Relaxed crystal structures

Co2GeO4 (Fd-3m), relaxed in r2SCAN+U+rVV10:
{"group": "Fd-3m", "origin": 2, "cell": {"a": 8.313}, "sites": [["Ge", "8a", 0.125, 0.125, 0.125], ["Co", "16d", 0.5, 0.5, 0.5], ["O", "32e", 0.2485, 0.2485, 0.2485]]}
